Relaxed point defects in AlGe2 (I41/amd)

Each is one defect in a periodic cell, named by the atoms that it adds and removes. Nearby atoms may have rearranged, and its site needn't be the most stable one. Unless it was free, the lattice is the bulk crystal's, which may come from another functional.

Ga in place of one Al atom (Al17GaGe36), relaxed in r2SCAN:
54
Lattice="11.763 0 0 -5.8815 -5.8815 9.1706 0 -23.5259 18.3413" pbc="T T T"
Ga 0 0 0
Ge 1.959 -1.959 2.993
Ge 5.881 -1.958 2.994
Ge 9.804 -1.959 2.993
Al 0 -5.881 4.585
Al 3.922 -5.881 4.587
Al 7.841 -5.881 4.587
Ge 0 -7.841 6.176
Ge 3.922 -7.84 6.178
Ge 7.841 -7.84 6.178
Ge 1.961 -7.844 7.58
Ge 5.881 -7.829 7.591
Ge 9.802 -7.844 7.58
Al -1.959 -9.804 9.171
Al 1.959 -9.804 9.171
Al 5.881 -9.802 9.173
Al -1.961 -5.881 9.168
Al 1.961 -5.881 9.168
Ge 0 -13.724 10.764
Ge 3.919 -13.724 10.761
Ge 7.844 -13.724 10.761
Ge -3.919 -9.802 10.761
Ge 0 -9.802 10.764
Ge 3.919 -9.802 10.761
Ge 0 -11.763 12.167
Ge 3.922 -11.763 12.165
Ge 7.841 -11.763 12.165
Al -1.961 -15.684 13.756
Al 1.961 -15.684 13.756
Al 5.881 -15.685 13.754
Ge -1.958 -17.644 15.347
Ge 1.958 -17.644 15.347
Ge 5.881 -17.644 15.345
Ge 3.921 -17.644 16.748
Ge 7.842 -17.644 16.748
Ge 0 -17.644 16.758
Al -3.922 -19.604 18.341
Al 0 -19.606 18.344
Al 3.922 -19.604 18.341
Ge -1.948 -23.526 19.921
Ge 1.948 -23.526 19.921
Ge 5.881 -23.526 19.925
Ge -1.959 -21.566 21.334
Ge 1.959 -21.566 21.334
Ge 5.881 -21.568 21.335
Al -3.921 -25.487 22.927
Al 0 -25.486 22.925
Al 3.921 -25.487 22.927
Ge -3.922 -27.449 24.519
Ge 0 -27.448 24.517
Ge 3.922 -27.449 24.519
Ge 5.881 -27.46 25.932
Ge -1.961 -27.445 25.921
Ge 1.961 -27.445 25.921

Ga in place of one Ge atom (Al18GaGe35), relaxed in r2SCAN:
54
Lattice="11.763 0 0 -5.8815 -5.8815 9.1706 0 -23.5259 18.3413" pbc="T T T"
Ge 5.881 -1.959 2.981
Ge 2.035 -1.927 2.993
Ge 9.728 -1.927 2.993
Al 0 -5.881 4.619
Al 3.945 -5.881 4.59
Al 7.818 -5.881 4.59
Ge 3.935 -7.842 6.173
Ge 7.828 -7.842 6.173
Ge 1.956 -7.844 7.545
Ge 9.807 -7.844 7.545
Ge 5.881 -7.818 7.592
Al -1.927 -5.881 9.129
Al 1.927 -5.881 9.129
Al -1.983 -9.787 9.179
Al 1.983 -9.787 9.179
Al 5.881 -9.785 9.178
Ge 0 -13.735 10.738
Ge 0 -9.791 10.738
Ge 3.953 -13.731 10.794
Ge 7.81 -13.731 10.794
Ge -3.953 -9.795 10.794
Ge 3.953 -9.795 10.794
Ge 0 -11.763 12.128
Ge 3.91 -11.763 12.189
Ge 7.853 -11.763 12.189
Al 5.881 -15.754 13.645
Al -1.929 -15.691 13.782
Al 1.929 -15.691 13.782
Ge 5.881 -13.832 15.287
Ge -1.932 -17.644 15.372
Ge 1.932 -17.644 15.372
Ga 5.881 -17.644 15.501
Ge -3.847 -17.644 16.799
Ge 0 -17.644 16.793
Ge 3.847 -17.644 16.799
Al -3.898 -19.621 18.349
Al 0 -19.622 18.348
Al 3.898 -19.621 18.349
Al 0 -23.526 18.383
Ge 2.01 -23.526 19.892
Ge 5.881 -23.526 19.925
Ge 9.753 -23.526 19.892
Ge -2.035 -21.599 21.334
Ge 2.035 -21.599 21.334
Ge 5.881 -21.567 21.323
Al 0 -25.417 22.815
Al -3.953 -25.479 22.953
Al 3.953 -25.479 22.953
Ge -3.935 -27.446 24.514
Ge 3.935 -27.446 24.514
Ge 0 -27.338 24.458
Ge 5.881 -27.471 25.934
Ge -1.956 -27.445 25.886
Ge 1.956 -27.445 25.886
